Relaxed surfaces of Cd2SnGeP4 (I-4)

Miller indices refer to the conventional cell with roughly a = 5.9 Å, c = 11.4 Å. A slab's termination, or an adsorbate's site, needn't be the most stable one. Unless it was free, the lattice is the bulk crystal's, which may come from another functional.

A (110) slab (6 Cd, 3 Ge, 12 P and 3 Sn atoms), relaxed in r2SCAN with the first 8 atoms held:
24
Lattice="6.9706 0 0 -2.0702 6.6561 0 0 0 24.8832" pbc="T T F"
Cd 3.485 0 11.347
Ge -1.035 3.328 11.347
P -0.974 5.666 11.323
P 3.721 2.576 11.371
P 0.056 2.555 13.266
Cd 0 0 13.413
Sn 2.45 3.328 13.413
P 2.478 5.844 13.56
P 3.427 2.393 6.853
P -0.89 6.056 7.127
Cd 5.597 3.519 7.588
Ge 3.224 0.346 7.687
P 2.498 5.819 9.122
Cd 2.499 3.23 9.156
Sn 6.949 0.003 9.261
P 0.051 2.513 9.455
P 3.559 2.339 15.448
P -0.794 5.841 15.526
Ge 1.412 6.652 15.501
Cd -0.986 3.248 15.582
Sn 6.741 0.369 17.122
Cd 2.094 3.492 17.169
P 2.398 6.027 17.51
P -0.106 2.607 17.987

A (100) slab (8 Cd, 4 Ge, 16 P and 4 Sn atoms), relaxed in r2SCAN:
32
Lattice="5.8446 0 0 0 11.2267 0 0 0 25.895" pbc="T T F"
P 3.943 3.304 7.144
P 2.229 1.902 7.221
Sn 3.437 11.134 8.487
Ge 0.032 2.663 8.613
Cd 3.215 5.145 8.712
Cd 5.427 9.091 8.979
P 1.197 4.24 9.912
P 4.217 7.092 10.047
P 1.714 9.941 10.032
P 4.618 1.419 10.121
Cd 2.897 2.851 11.363
Ge 2.849 8.456 11.431
Sn 5.782 5.69 11.503
Cd 0.139 11.196 11.64
P 1.466 7.183 12.796
P 4.274 9.73 12.862
P 4.493 4.117 13.033
P 1.457 1.569 13.099
Cd 2.783 5.582 14.255
Sn 2.985 0.076 14.392
Ge 0.073 2.843 14.464
Cd 0.025 8.465 14.532
P 4.55 1.478 15.848
P 4.149 7.032 15.774
P 1.208 4.328 15.863
P 1.725 9.853 15.982
Cd 3.34 3.477 16.916
Cd 5.552 10.758 17.183
Ge 2.89 8.276 17.282
Sn 5.33 5.52 17.408
P 0.694 7.515 18.674
P 4.824 8.917 18.751

A (001) slab (12 Cd, 6 Ge, 24 P and 6 Sn atoms), relaxed in r2SCAN with the first 24 atoms held:
48
Lattice="5.8446 0 0 0 11.6891 0 0 0 31.2201" pbc="T T F"
P 4.471 1.582 12.803
P 1.374 4.262 12.803
P 4.471 7.427 12.803
P 1.374 10.107 12.803
Cd 2.922 0 14.141
Ge 0 2.922 14.141
Cd 2.922 5.845 14.141
Ge 0 8.767 14.141
P 1.34 1.548 15.478
P 4.505 4.296 15.478
P 1.34 7.393 15.478
P 4.505 10.141 15.478
Sn 0 0 16.947
Cd 2.922 2.922 16.947
Sn 0 5.845 16.947
Cd 2.922 8.767 16.947
P 4.296 1.34 18.417
P 1.548 4.505 18.417
P 4.296 7.185 18.417
P 1.548 10.349 18.417
Ge 2.922 0 19.754
Cd 0 2.922 19.754
Ge 2.922 5.845 19.754
Cd 0 8.767 19.754
P 4.899 0.695 7.075
P 0.854 11.066 7.055
Ge 2.872 0.026 8.428
Cd 5.468 2.567 8.68
Ge 2.186 5.243 8.739
Cd 0.247 9.216 8.663
P 1.578 7.265 9.722
P 4.191 4.513 9.813
P 1.634 1.446 9.875
P 4.112 10.3 9.881
Cd 5.832 5.859 11.292
Sn 2.893 8.724 11.349
Cd 5.832 11.684 11.282
Sn 2.939 2.935 11.363
P 4.189 4.414 21.121
P 1.617 7.182 21.098
P 4.152 10.279 21.086
P 1.621 1.356 21.201
Cd 0.296 11.212 22.348
Sn 2.139 3.519 22.411
Cd 5.451 6.234 22.372
Sn 2.882 8.74 22.685
P 4.982 8.008 24.091
P 0.795 9.474 24.097

A (103) slab (16 Cd, 8 Ge, 32 P and 8 Sn atoms), relaxed in r2SCAN with the first 24 atoms held:
64
Lattice="5.8446 0 0 0 20.82 0 0 0 26.9863" pbc="T T F"
P 4.296 4.948 11.259
P 1.374 15.358 11.259
Cd 0 7.001 11.532
Cd 2.922 17.411 11.532
P 4.262 9.026 11.823
P 1.34 19.436 11.823
Cd 2.922 0.566 12.32
Cd 0 10.976 12.32
P 1.548 2.691 12.704
P 4.471 13.101 12.704
Ge 2.922 4.54 13.108
Ge 0 14.95 13.108
P 1.582 6.419 13.493
P 4.505 16.829 13.493
Sn 2.922 8.515 13.896
Sn 0 18.925 13.896
P 4.296 0.026 14.41
P 1.374 10.436 14.41
Cd 0 2.079 14.684
Cd 2.922 12.489 14.684
P 4.262 4.104 14.975
P 1.34 14.514 14.975
Cd 0 6.054 15.471
Cd 2.922 16.464 15.471
P 5.151 5.22 7.534
P 1.076 20.13 7.926
P 4.192 9.65 7.963
Sn 5.58 7.578 8.245
Sn 2.207 17.808 8.225
P 0.88 3.905 8.336
P 4.058 13.856 8.44
Cd 2.861 0.704 8.783
Cd 5.468 11.763 8.751
Cd 2.967 5.244 9.054
Cd 5.494 15.644 9.409
P 4.421 18.022 9.439
P 1.747 7.48 9.652
Ge 2.94 9.451 9.931
Ge 5.807 19.861 9.961
P 1.596 11.325 10.313
P 4.625 1.006 10.441
Sn 2.983 13.437 10.649
Sn 0.12 3.202 10.662
P 1.535 18.569 15.784
P 4.485 8.221 15.896
Ge 2.917 20.338 16.238
Ge 0.059 10.081 16.366
P 1.53 1.383 16.668
P 4.519 11.978 16.68
Sn 2.857 3.539 17.063
Sn 0.07 14.023 17.093
P 4.648 16.146 17.392
P 1.428 5.549 17.634
Cd 2.571 7.921 17.588
Cd 0.158 18.3 17.914
Cd 5.44 1.169 18.349
Cd 2.551 11.8 18.283
P 3.854 19.659 18.315
P 1.053 9.752 18.417
Ge 5.194 5.444 18.612
Ge 2.81 16.111 18.66
P 4.346 3.301 19.069
P 1.631 14.148 19.104
P 2.388 18.312 19.363

A (211) slab (10 Cd, 5 Ge, 20 P and 5 Sn atoms), relaxed in r2SCAN with the first 14 atoms held:
40
Lattice="6.9706 0 0 -0.38 10.8057 0 0 0 26.7376" pbc="T T F"
P 2.098 2.301 11.183
Ge 3.105 8.435 11.645
P 0.89 9.139 11.911
Sn 2.07 4.569 12.281
P 6.647 5.228 12.713
Cd 1.035 0.704 12.918
P 5.616 1.609 13.319
Cd 6.591 7.644 13.554
P 4.168 8.451 13.729
Ge 5.555 3.779 14.191
P 3.341 4.484 14.456
Sn 4.14 10.72 14.827
P 2.126 0.572 15.259
Cd 3.105 6.854 15.463
Sn 4.653 3.92 7.196
P 2.125 3.689 7.497
P 0.832 0.242 8.019
P 6.437 7.033 8.363
Cd 2.711 10.392 8.606
Cd 1.653 5.901 8.678
Ge 1.023 2.375 9.064
P 5.76 3.026 9.325
Sn -0.28 9.138 9.616
Cd 5.654 5.483 10.277
P 4.356 9.907 10.332
P 3.194 6.269 10.755
Cd 4.539 1.615 10.994
P 0.743 7.799 15.712
Cd 2.162 2.963 16.196
P 6.692 3.809 16.284
Ge 0.679 9.816 16.813
P 5.41 10.789 17.081
Sn 6.734 6.132 17.246
Cd 5.069 2.489 17.708
P 4.426 6.896 17.733
Cd 3.789 9.29 18.262
Ge 2.945 5.458 18.581
P 2.883 3.238 18.753
P 1.409 9.054 19.036
P 1.154 6.841 19.298

A (102) slab (12 Cd, 6 Ge, 24 P and 6 Sn atoms), relaxed in r2SCAN with the first 16 atoms held:
48
Lattice="5.8446 0 0 0 16.2073 0 0 0 24.7406" pbc="T T F"
P 1.34 15.979 11.239
Cd 2.922 1.781 11.346
P 1.548 3.94 11.31
Ge 2.922 5.833 11.346
Sn 2.922 9.884 11.346
Cd 2.922 13.936 11.346
P 1.582 7.75 11.359
P 1.374 11.869 11.478
P 4.262 5.768 13.263
P 4.471 9.936 13.334
Cd 0 3.725 13.371
Cd 0 7.777 13.371
Ge 0 11.829 13.371
P 4.505 13.746 13.383
Sn 0 15.88 13.371
P 4.296 1.657 13.502
P 1.151 3.974 6.991
P 1.344 8.273 7.004
P 1.548 11.93 7.059
P 1.176 15.983 7.31
Cd 2.538 1.983 7.676
Cd 2.437 6.045 7.654
Ge 2.502 9.973 7.779
Sn 2.607 14.033 7.837
Sn 0.068 3.902 9.215
P 4.282 9.977 9.231
Cd 0.045 11.97 9.242
P 4.501 1.776 9.306
Cd 0.033 7.888 9.253
P 4.543 14.131 9.34
Ge 5.843 16.098 9.319
P 4.292 5.867 9.431
P 1.372 11.809 15.263
P 1.569 3.507 15.417
Sn 2.919 5.599 15.403
Cd 2.933 9.777 15.43
P 1.541 15.931 15.4
Ge 2.974 1.606 15.488
P 1.459 7.682 15.489
Cd 3.026 13.837 15.53
Ge 5.504 7.665 16.835
Cd 5.461 3.495 17.026
Sn 5.427 11.716 16.994
Cd 5.393 15.749 17.061
P 4.36 5.817 17.473
P 3.945 1.567 17.551
P 4.43 9.505 17.627
P 4.217 13.596 17.855

A (121) slab (10 Cd, 5 Ge, 20 P and 5 Sn atoms), relaxed in r2SCAN with the first 14 atoms held:
40
Lattice="6.9706 0 0 0.38 10.8057 0 0 0 26.6318" pbc="T T F"
Cd 4.9 9.311 11.168
P 5.7 3.057 11.495
Ge 3.485 2.371 11.805
P 4.844 7.007 12.281
Sn 2.45 6.236 12.441
P 3.425 0.22 12.721
Cd 1.415 10.102 13.078
P 2.423 3.855 13.267
Cd 6.971 3.161 13.714
P 1.18 7.713 14.04
Ge 5.936 7.027 14.35
P 6.914 0.857 14.827
Sn 4.52 0.086 14.987
P 5.875 4.875 15.267
P 7.04 9.228 7.357
P 6.213 0.6 7.473
P 5.121 5.325 7.893
Sn 5.05 7.731 7.964
Cd 3.874 0.837 8.414
Cd 2.887 4.901 8.924
P 3.455 9.294 8.964
Ge 1.278 8.612 9.353
P 2.394 2.445 9.682
Sn 6.95 1.465 9.835
P 1.271 6.4 10.138
Cd 5.848 5.43 10.471
P 7.307 10.019 10.883
Cd 3.484 4.041 15.61
P 4.829 8.507 15.8
Cd 2.336 7.957 16.395
P 3.126 1.59 16.463
Ge 0.94 0.793 16.988
P 2.428 5.512 17.358
Sn 6.968 4.836 17.598
Cd 6.344 8.412 17.934
Cd 4.896 1.861 18.11
P 1.53 9.651 18.164
P 0.232 2.443 18.563
P 5.709 6.288 19.236
Ge 3.389 6.446 19.278
